Relaxed structures from a DFT study of the 180° domain wall on (11-20) in wurtzite Al0.708Sc0.292N

They can include metastable forms and reference structures, such as a clean host or a free molecule. Learned potentials proposed many of the starting structures, and made any amorphous part.

The alloy with the wall at one place (Al85N120Sc35), relaxed in r2SCAN+rVV10:
240
Lattice="10.0122 0 0 0 11.2213 0 -0.02 2.722 24.3585" pbc="T T T"
N 0.352 10.401 0.702
N 2.776 3.113 0.796
Sc 4.907 3.131 0.804
N 7.693 3.063 0.829
N 0.269 4.899 0.794
Al 7.275 4.902 0.843
N 5.367 5.1 0.845
Al 9.83 8.614 0.779
N 2.834 8.688 0.843
Al 2.279 10.486 0.825
Sc 7.403 10.592 0.815
Al 9.693 3.116 0.879
Al 2.2 4.921 0.884
Al 4.756 8.659 0.871
N 7.937 8.663 0.899
N 5.274 10.451 1.011
N 0.33 7.601 2.287
N 2.701 0.332 2.379
Al 4.684 0.289 2.45
Sc 9.961 0.395 2.367
N 7.928 0.472 2.432
Al 2.26 2.243 2.402
N 7.928 5.649 2.436
Al 4.707 5.844 2.391
Al 9.793 5.778 2.412
N 5.242 7.642 2.355
Al 2.226 7.694 2.356
N 5.343 2.044 2.519
Al 7.245 2.185 2.488
N 0.377 2.408 2.467
N 2.787 5.842 2.472
Sc 7.323 7.622 2.491
N 5.397 4.801 3.817
Al 4.753 3.036 4.001
N 2.838 3.083 4.02
Al 7.288 4.85 4.01
Sc 4.72 8.737 4.006
N 2.568 8.751 3.957
Al 2.229 10.66 4.031
N 5.244 10.716 4.037
N 7.863 3.058 4.085
Al 9.767 3.126 4.095
Al 2.22 4.89 4.058
N 0.311 4.964 4.09
Sc 9.926 8.668 4.083
Sc 7.337 10.645 4.085
N 7.824 8.64 4.208
N 0.33 10.7 4.154
N 2.85 11.624 5.536
Al 2.251 2.198 5.628
N 5.342 2.213 5.609
Sc 4.88 5.728 5.584
N 5.379 7.694 5.632
Al 4.744 11.632 5.577
N 0.348 2.201 5.693
Al 7.265 2.207 5.686
N 2.793 5.656 5.685
N 7.762 5.819 5.655
Al 9.703 5.82 5.697
Sc 2.26 7.64 5.747
Al 7.297 7.698 5.726
Al 9.773 11.583 5.7
N 7.891 11.646 5.791
N 0.195 7.623 5.859
N 5.342 10.682 7.077
Al 4.728 3.067 7.187
N 7.89 3.11 7.242
N 0.247 10.47 7.178
Al 7.259 10.628 7.229
N 2.821 3.055 7.275
Al 9.778 3.121 7.288
N 5.437 4.782 7.278
N 0.281 4.935 7.282
Al 2.184 4.872 7.306
Al 7.303 4.902 7.298
Sc 4.921 8.694 7.332
Sc 2.328 10.57 7.281
N 7.719 8.7 7.363
Al 9.671 8.657 7.354
N 2.852 8.596 7.452
N 5.334 2.228 8.693
Al 7.237 2.237 8.77
N 7.63 11.6 8.805
Al 2.294 2.177 8.903
N 0.377 2.325 8.891
N 2.622 5.843 8.912
Sc 4.76 5.867 8.879
N 7.844 5.867 8.861
Al 9.807 5.892 8.87
N 0.241 7.73 8.922
Al 2.177 7.693 8.942
Sc 4.952 11.518 8.898
Sc 9.804 11.559 8.866
Al 7.282 7.658 8.955
N 5.379 7.764 9.054
N 2.764 11.565 9.057
N 7.356 3.196 10.392
Sc 5.221 3.098 10.521
Al 7.984 4.937 10.549
Sc 7.656 10.441 10.547
N 9.76 10.396 10.541
N 2.437 3.105 10.593
Al 0.477 3.183 10.575
Al 2.792 4.977 10.634
N 9.925 4.982 10.571
Al 0.35 8.637 10.605
N 2.294 8.677 10.578
Al 2.973 10.467 10.617
N 4.676 5.006 10.682
N 7.354 8.419 10.663
Al 5.429 8.601 10.699
N 4.95 10.408 10.696
Sc 7.874 2.232 12.139
N 4.785 1.955 12.174
Al 2.889 2.082 12.162
N 9.967 2.277 12.161
N 7.5 5.754 12.208
Al 0.392 5.866 12.21
N 2.306 5.9 12.24
Al 7.984 7.601 12.193
N 9.874 7.689 12.207
Al 2.839 7.779 12.158
N 4.704 7.872 12.226
Sc 0.386 11.434 12.174
N 2.477 11.437 12.165
Al 5.352 11.415 12.24
N 7.246 11.527 12.2
Sc 5.39 5.935 12.291
N 7.243 8.466 13.688
N 2.302 8.774 13.683
N 2.393 3.04 13.76
Al 0.446 3.123 13.805
Al 2.852 4.901 13.822
N 9.879 4.944 13.818
Al 0.417 8.625 13.786
Al 5.363 8.627 13.794
N 9.76 10.367 13.818
Sc 7.712 10.469 13.848
Al 2.962 10.557 13.779
Sc 5.286 3.022 13.869
N 7.356 3.105 13.938
Al 7.968 4.877 13.855
N 4.941 10.518 13.893
N 4.717 4.969 13.958
N 4.923 7.62 15.326
N 2.321 11.545 15.261
Al 2.881 2.128 15.396
N 9.791 2.303 15.4
N 2.273 5.664 15.441
Al 0.407 5.781 15.449
Sc 2.782 7.644 15.377
N 0.018 7.673 15.436
Sc 0.256 11.496 15.438
Al 7.898 2.199 15.498
N 7.315 5.678 15.462
Al 5.405 5.788 15.474
Sc 7.895 7.652 15.454
Al 5.423 11.494 15.506
N 4.789 2.044 15.593
N 7.394 11.556 15.616
N 2.249 3.105 16.881
Al 0.378 3.116 16.994
Al 2.9 4.872 17.034
Sc 2.733 10.5 17.045
N 4.788 10.551 16.97
Al 5.419 3.077 17.057
N 7.349 3.07 17.102
N 4.82 4.896 17.059
Al 7.901 4.88 17.076
N 9.805 4.935 17.052
Al 0.391 8.558 17.137
Sc 5.361 8.608 17.065
Al 7.98 10.544 17.144
N 2.289 8.498 17.173
N 7.463 8.711 17.221
N 9.935 10.425 17.216
Al 7.992 2.141 18.64
N 9.959 2.093 18.629
N 4.779 2.26 18.59
N 7.433 11.568 18.604
Sc 2.722 2.18 18.669
N 2.303 5.733 18.687
Al 0.401 5.781 18.653
Al 5.381 5.792 18.658
N 7.31 5.819 18.65
N 4.714 7.524 18.656
Al 2.844 7.587 18.706
Al 7.958 7.637 18.733
N 9.869 7.629 18.731
Sc 5.325 11.525 18.676
Al 0.421 11.424 18.763
N 2.323 11.403 18.844
N 9.791 4.814 20.145
N 7.479 3.034 20.237
Al 7.915 4.877 20.219
N 2.35 8.632 20.239
Al 0.361 3.023 20.292
Sc 5.379 3.069 20.331
Al 2.877 4.9 20.338
N 4.8 5.062 20.309
N 7.399 8.449 20.337
Sc 5.309 8.512 20.346
Al 0.427 8.638 20.292
Sc 7.878 10.488 20.282
N 9.951 10.498 20.338
Al 2.871 10.473 20.372
N 4.786 10.494 20.406
N 2.266 3.101 20.458
N 2.261 5.668 21.947
Al 5.458 5.833 21.914
N 7.451 5.774 21.897
Al 7.959 7.635 21.933
N 9.9 7.801 21.936
Al 0.421 11.412 21.943
Al 5.346 11.421 21.93
N 7.226 11.613 21.865
N 4.654 13.125 21.855
Al 2.807 13.246 21.919
N 9.861 13.283 21.898
Al 7.929 13.356 21.861
Sc 0.222 5.737 21.953
Sc 2.784 7.649 22.031
N 2.312 11.392 21.979
N 4.854 7.599 22.113
N 7.256 3.06 23.343
N 4.772 4.898 23.357
Al 0.43 2.948 23.5
Sc 5.131 2.927 23.524
Al 2.863 4.842 23.505
Al 7.851 4.8 23.523
N 7.356 8.447 23.503
Al 5.426 8.626 23.548
Al 2.906 10.482 23.548
N 4.909 10.468 23.531
Sc 7.764 10.457 23.483
N 9.87 10.473 23.468
N 2.413 2.979 23.551
Al 0.375 8.685 23.555
N 9.771 4.696 23.716
N 2.292 8.735 23.707

The alloy with the wall at one place (Al85N120Sc35), relaxed in r2SCAN+rVV10:
240
Lattice="10.0122 0 0 0 11.2213 0 -0.02 2.722 24.3585" pbc="T T T"
N 0.354 10.4 0.707
N 2.778 3.113 0.803
Sc 4.909 3.13 0.813
N 7.693 3.062 0.835
N 0.272 4.898 0.799
Al 7.276 4.901 0.848
Al 9.832 8.614 0.785
N 2.837 8.688 0.848
Al 2.282 10.487 0.829
Sc 7.404 10.591 0.821
Al 9.694 3.116 0.883
Al 2.202 4.921 0.89
N 5.367 5.099 0.851
Al 4.757 8.659 0.877
N 7.939 8.663 0.903
N 5.275 10.452 1.019
N 0.334 7.599 2.29
N 2.705 0.332 2.383
Sc 9.962 0.395 2.371
N 7.93 0.471 2.438
Al 2.264 2.243 2.409
N 7.931 5.647 2.439
Al 4.709 5.842 2.398
Al 9.796 5.777 2.416
N 5.243 7.642 2.361
Al 2.23 7.693 2.361
Al 4.689 0.288 2.461
N 5.345 2.044 2.532
Al 7.246 2.183 2.493
N 0.381 2.406 2.469
N 2.789 5.841 2.478
Sc 7.325 7.62 2.493
N 5.4 4.802 3.827
Al 4.755 3.036 4.015
N 2.841 3.083 4.027
Al 7.292 4.849 4.014
Sc 4.725 8.738 4.013
N 2.572 8.753 3.962
Al 2.231 10.661 4.031
N 7.864 3.056 4.087
Al 9.77 3.123 4.095
Al 2.223 4.889 4.063
N 0.314 4.96 4.094
Sc 9.933 8.666 4.085
Sc 7.344 10.642 4.092
N 5.251 10.716 4.05
N 7.831 8.637 4.208
N 0.33 10.7 4.158
N 2.857 11.625 5.533
Al 2.26 2.2 5.638
N 5.34 2.217 5.63
Sc 4.88 5.731 5.593
N 5.385 7.697 5.641
Al 4.751 11.632 5.592
N 0.355 2.198 5.69
Al 7.262 2.206 5.688
N 2.795 5.654 5.691
N 7.77 5.818 5.654
Al 9.714 5.814 5.703
Al 7.305 7.696 5.726
Al 9.767 11.584 5.704
Sc 2.274 7.638 5.753
N 7.884 11.645 5.8
N 0.209 7.616 5.855
N 5.337 10.695 7.112
Al 4.752 3.065 7.225
N 7.884 3.107 7.232
N 0.245 10.463 7.17
Al 7.263 10.633 7.25
N 2.831 3.05 7.294
Al 9.769 3.115 7.27
N 5.432 4.798 7.294
N 0.288 4.93 7.295
Al 2.201 4.872 7.317
Al 7.303 4.9 7.289
Al 9.689 8.645 7.344
Sc 4.949 8.696 7.348
Sc 2.317 10.56 7.251
N 7.731 8.7 7.35
N 2.876 8.591 7.461
N 5.409 2.235 8.746
Al 7.293 2.219 8.796
N 7.7 11.565 8.829
Al 2.217 2.214 8.919
N 0.341 2.313 8.883
N 2.684 5.827 8.936
Sc 4.801 5.866 8.922
N 7.833 5.876 8.856
Al 9.761 5.876 8.886
N 0.289 7.708 8.916
Sc 4.831 11.536 8.917
Sc 9.828 11.507 8.898
Al 2.197 7.689 8.962
Al 7.311 7.698 8.967
N 2.686 11.587 9.03
N 5.445 7.811 9.117
N 7.887 3.177 10.321
Sc 4.796 3.047 10.513
N 2.688 3.123 10.542
Al 9.781 3.188 10.46
N 0.249 5.018 10.538
Al 7.335 4.963 10.485
N 2.798 8.613 10.539
N 0.379 10.318 10.493
Sc 7.296 10.432 10.531
Al 2.278 10.473 10.534
N 5.474 4.928 10.571
Al 2.153 4.964 10.568
N 7.929 8.449 10.561
Al 9.79 8.537 10.564
Al 4.7 8.671 10.6
N 5.202 10.468 10.666
N 5.387 1.928 12.103
Al 2.193 2.175 12.101
Sc 7.533 2.169 12.107
N 0.225 2.313 12.12
Al 2.216 7.697 12.106
Al 7.246 7.65 12.106
N 5.323 7.868 12.133
N 2.681 11.508 12.146
N 7.997 11.451 12.088
N 7.761 5.814 12.175
N 2.709 5.857 12.168
Sc 4.843 5.913 12.218
Al 9.724 5.877 12.16
N 0.3 7.656 12.165
Sc 0.046 11.41 12.192
Al 4.711 11.447 12.159
N 7.314 8.536 13.747
N 2.335 8.765 13.675
N 2.371 3.046 13.78
Al 0.387 3.162 13.835
Al 2.841 4.876 13.843
N 9.831 4.955 13.836
Al 0.412 8.611 13.822
Al 5.395 8.671 13.801
Al 2.89 10.547 13.815
Sc 7.727 10.505 13.841
Sc 5.266 2.994 13.864
Al 7.902 4.878 13.886
N 9.795 10.332 13.914
N 4.901 10.544 13.856
N 7.35 3.105 13.956
N 4.726 4.932 13.991
N 4.918 7.627 15.298
N 2.306 11.547 15.286
Al 2.866 2.129 15.405
N 9.775 2.315 15.413
N 2.262 5.663 15.436
Sc 2.79 7.642 15.367
Al 7.885 2.208 15.51
N 7.3 5.695 15.48
Al 0.397 5.782 15.451
Al 5.404 5.793 15.472
N 0.028 7.662 15.453
Sc 7.915 7.664 15.465
Sc 0.248 11.506 15.48
Al 5.407 11.496 15.492
N 4.769 2.038 15.599
N 7.377 11.57 15.62
N 2.24 3.111 16.887
Al 0.369 3.124 17.006
Al 2.893 4.876 17.037
N 4.788 10.542 16.96
Al 5.406 3.082 17.058
N 7.336 3.078 17.113
N 4.811 4.904 17.064
Al 7.892 4.887 17.086
N 9.797 4.94 17.06
Al 0.394 8.558 17.148
Sc 5.359 8.6 17.058
Sc 2.734 10.496 17.059
Al 7.966 10.546 17.147
N 2.293 8.496 17.171
N 7.457 8.713 17.231
N 9.924 10.421 17.24
Al 7.983 2.144 18.646
N 9.953 2.094 18.635
N 4.772 2.26 18.592
N 7.424 11.572 18.609
Sc 2.717 2.182 18.674
N 2.298 5.736 18.691
Al 0.396 5.784 18.66
Al 5.377 5.794 18.663
N 7.306 5.823 18.66
N 4.712 7.527 18.657
Al 2.842 7.589 18.709
Al 7.955 7.641 18.74
N 9.867 7.631 18.739
Sc 5.32 11.525 18.671
Al 0.417 11.424 18.776
N 2.321 11.404 18.852
N 7.474 3.035 20.245
N 9.788 4.815 20.152
Al 7.912 4.878 20.226
N 2.349 8.635 20.243
Al 0.358 3.024 20.299
Sc 5.375 3.07 20.334
Al 2.874 4.902 20.343
N 4.796 5.064 20.314
Sc 5.308 8.514 20.348
N 7.397 8.452 20.345
Al 0.425 8.64 20.3
Sc 7.874 10.491 20.285
N 9.947 10.5 20.349
Al 2.872 10.475 20.379
N 4.787 10.497 20.407
N 2.263 3.103 20.464
Al 5.456 5.835 21.92
N 7.45 5.775 21.904
Al 7.958 7.636 21.94
N 9.9 7.801 21.942
Al 5.346 11.422 21.934
N 7.225 11.614 21.871
N 4.654 13.127 21.86
Al 2.806 13.248 21.924
N 9.86 13.284 21.905
Al 7.926 13.357 21.867
Sc 0.221 5.738 21.959
N 2.261 5.669 21.953
Sc 2.784 7.651 22.035
Al 0.421 11.413 21.951
N 2.312 11.393 21.985
N 4.853 7.601 22.117
N 7.255 3.06 23.35
N 4.773 4.899 23.364
Al 0.43 2.948 23.506
Sc 5.131 2.928 23.53
Al 2.864 4.843 23.511
Al 7.85 4.801 23.529
N 7.356 8.447 23.509
N 4.91 10.469 23.536
Sc 7.766 10.457 23.487
N 9.872 10.473 23.475
N 2.414 2.98 23.556
Al 5.426 8.626 23.554
Al 0.376 8.685 23.561
Al 2.907 10.483 23.554
N 9.77 4.696 23.721
N 2.294 8.735 23.712

The alloy with the wall at one place (Al85N120Sc35), relaxed in r2SCAN+rVV10:
240
Lattice="10.0122 0 0 0 11.2213 0 -0.02 2.722 24.3585" pbc="T T T"
N 0.355 10.399 0.706
N 2.777 3.112 0.804
Sc 4.907 3.129 0.816
N 7.691 3.061 0.837
N 0.27 4.898 0.8
Al 9.831 8.614 0.784
N 2.835 8.687 0.847
Al 2.282 10.486 0.83
Sc 7.4 10.59 0.822
Al 9.692 3.116 0.885
Al 2.201 4.92 0.891
Al 7.273 4.9 0.851
N 5.365 5.099 0.853
Al 4.755 8.658 0.879
N 7.938 8.662 0.902
N 5.272 10.452 1.02
N 0.331 7.598 2.289
N 2.702 0.331 2.383
Sc 9.957 0.394 2.368
N 7.925 0.47 2.438
Al 2.26 2.242 2.41
N 7.927 5.646 2.442
Al 4.705 5.842 2.401
Al 9.792 5.776 2.417
N 5.239 7.642 2.363
Al 2.227 7.692 2.361
Al 4.685 0.288 2.464
N 5.34 2.044 2.535
Al 7.242 2.182 2.496
N 0.377 2.406 2.471
N 2.786 5.84 2.479
Sc 7.321 7.619 2.493
N 5.394 4.801 3.83
Al 4.748 3.036 4.018
N 2.835 3.082 4.029
Al 7.285 4.847 4.016
Sc 4.721 8.737 4.017
N 2.568 8.752 3.962
Al 2.224 10.66 4.03
N 7.857 3.054 4.091
Al 9.763 3.122 4.097
Al 2.217 4.887 4.064
N 0.308 4.958 4.094
Sc 9.926 8.665 4.083
Sc 7.338 10.641 4.093
N 5.246 10.716 4.054
N 7.823 8.635 4.208
N 0.323 10.699 4.153
N 2.848 11.624 5.532
Al 2.25 2.198 5.64
N 5.33 2.217 5.636
Sc 4.873 5.73 5.598
N 5.377 7.697 5.649
Al 4.741 11.632 5.596
N 0.344 2.195 5.692
Al 7.252 2.204 5.691
N 2.788 5.652 5.691
N 7.761 5.815 5.658
Al 9.706 5.811 5.703
Al 7.296 7.695 5.728
Al 9.759 11.581 5.699
Sc 2.268 7.636 5.753
N 7.874 11.643 5.805
N 0.202 7.612 5.85
N 5.32 10.696 7.122
Al 4.736 3.066 7.231
N 7.871 3.104 7.236
N 0.24 10.455 7.157
Sc 2.313 10.558 7.25
N 2.814 3.048 7.297
Al 9.757 3.112 7.273
N 5.419 4.799 7.303
N 0.279 4.926 7.294
Al 2.194 4.871 7.316
Al 7.291 4.897 7.292
Al 9.682 8.64 7.338
Al 7.243 10.631 7.252
Sc 4.942 8.695 7.359
N 7.722 8.697 7.352
N 2.871 8.588 7.46
N 5.388 2.245 8.758
Al 7.271 2.221 8.799
N 7.669 11.561 8.839
Al 2.194 2.212 8.925
N 0.316 2.305 8.89
N 2.686 5.825 8.932
Sc 4.802 5.873 8.936
N 7.818 5.869 8.861
Al 9.748 5.87 8.883
N 0.288 7.699 8.904
Sc 4.815 11.541 8.934
Sc 9.803 11.5 8.872
Al 2.198 7.686 8.962
Al 7.309 7.694 8.972
N 2.678 11.589 9.023
N 5.444 7.82 9.137
N 7.858 3.168 10.334
N 2.655 3.122 10.544
Sc 4.757 3.065 10.514
Al 9.759 3.185 10.469
N 0.236 5.013 10.524
Al 7.323 4.966 10.501
Al 9.796 8.534 10.541
N 2.801 8.603 10.538
N 0.37 10.318 10.455
Sc 7.258 10.411 10.527
Al 2.273 10.475 10.525
Al 2.139 4.963 10.552
N 5.452 4.955 10.611
N 7.936 8.444 10.557
Al 4.712 8.671 10.631
N 5.16 10.478 10.694
N 5.335 1.914 12.099
Sc 7.405 2.128 12.079
N 0.213 2.336 12.147
N 0.337 7.652 12.149
Al 2.213 7.722 12.125
Al 7.291 7.66 12.143
N 7.961 11.417 12.112
Sc 9.989 11.442 12.117
Al 2.164 2.203 12.152
N 7.806 5.809 12.179
N 2.686 5.855 12.176
Al 9.731 5.854 12.165
N 5.412 7.917 12.201
Al 4.638 11.418 12.231
N 2.627 11.51 12.15
Sc 4.785 5.949 12.252
N 2.829 8.762 13.591
N 2.765 3.052 13.716
Al 2.175 4.835 13.731
N 7.936 8.491 13.678
Al 9.827 8.531 13.728
Al 4.747 8.746 13.74
Al 2.2 10.521 13.739
Sc 4.918 3.018 13.784
Al 9.671 3.172 13.781
N 0.229 4.948 13.76
Al 7.269 4.932 13.814
N 0.271 10.32 13.792
Sc 7.408 10.463 13.786
N 5.26 10.572 13.836
N 7.705 3.117 13.88
N 5.375 4.967 13.895
N 4.905 7.639 15.284
N 2.269 11.578 15.298
Al 2.864 2.127 15.394
N 9.773 2.307 15.449
N 2.303 5.65 15.428
Sc 2.702 7.635 15.363
Al 7.88 2.195 15.541
N 7.36 5.719 15.538
Al 0.395 5.778 15.477
Al 5.425 5.843 15.51
N 0.062 7.661 15.463
Sc 7.91 7.654 15.523
Sc 0.177 11.506 15.467
Al 5.432 11.514 15.485
N 4.827 2.055 15.587
N 7.474 11.542 15.597
N 2.262 3.11 16.88
N 4.796 10.572 16.945
Al 0.396 3.116 17.003
Al 2.91 4.876 17.025
Sc 5.332 8.62 17.039
Sc 2.737 10.521 17.029
Al 5.415 3.092 17.05
N 7.338 3.081 17.115
N 4.821 4.912 17.054
Al 7.921 4.882 17.105
N 9.821 4.926 17.073
N 2.307 8.513 17.176
Al 0.411 8.565 17.157
N 9.924 10.415 17.238
Al 7.975 10.539 17.162
N 7.434 8.727 17.26
Al 7.994 2.147 18.649
N 9.964 2.094 18.637
N 4.779 2.272 18.588
N 4.722 7.533 18.65
N 7.423 11.581 18.604
Sc 2.725 2.185 18.672
N 2.311 5.74 18.687
Al 0.411 5.784 18.668
Al 5.386 5.8 18.663
N 7.316 5.821 18.671
Al 2.853 7.593 18.708
N 9.87 7.631 18.739
Sc 5.319 11.533 18.668
Al 7.953 7.643 18.752
Al 0.428 11.424 18.772
N 2.331 11.406 18.843
N 7.482 3.038 20.245
N 9.796 4.816 20.157
Al 7.919 4.88 20.235
N 2.353 8.635 20.242
Al 0.366 3.025 20.3
Sc 5.38 3.073 20.333
Al 2.881 4.905 20.342
N 4.803 5.067 20.312
Sc 5.313 8.517 20.346
Al 0.429 8.641 20.301
Sc 7.876 10.494 20.281
N 9.951 10.501 20.345
N 7.402 8.455 20.355
Al 2.876 10.476 20.372
N 4.792 10.499 20.403
N 2.27 3.105 20.463
Al 5.46 5.837 21.921
N 7.453 5.776 21.909
Al 7.962 7.636 21.947
N 9.904 7.802 21.944
Al 0.424 11.413 21.948
Al 5.348 11.423 21.932
N 7.229 11.615 21.868
N 4.658 13.128 21.858
Al 2.81 13.248 21.922
N 9.864 13.284 21.905
Al 7.93 13.357 21.869
Sc 0.226 5.739 21.965
N 2.266 5.67 21.953
Sc 2.788 7.652 22.036
N 2.315 11.393 21.981
N 4.857 7.603 22.116
N 7.256 3.059 23.35
N 4.775 4.9 23.365
Al 0.432 2.948 23.506
Sc 5.13 2.928 23.53
Al 2.866 4.843 23.512
Al 7.851 4.799 23.532
N 7.357 8.447 23.514
N 4.911 10.47 23.535
Sc 7.767 10.457 23.486
N 9.873 10.473 23.473
N 2.417 2.979 23.556
Al 5.427 8.627 23.555
Al 0.378 8.685 23.562
Al 2.908 10.483 23.552
N 9.771 4.695 23.724
N 2.295 8.735 23.713
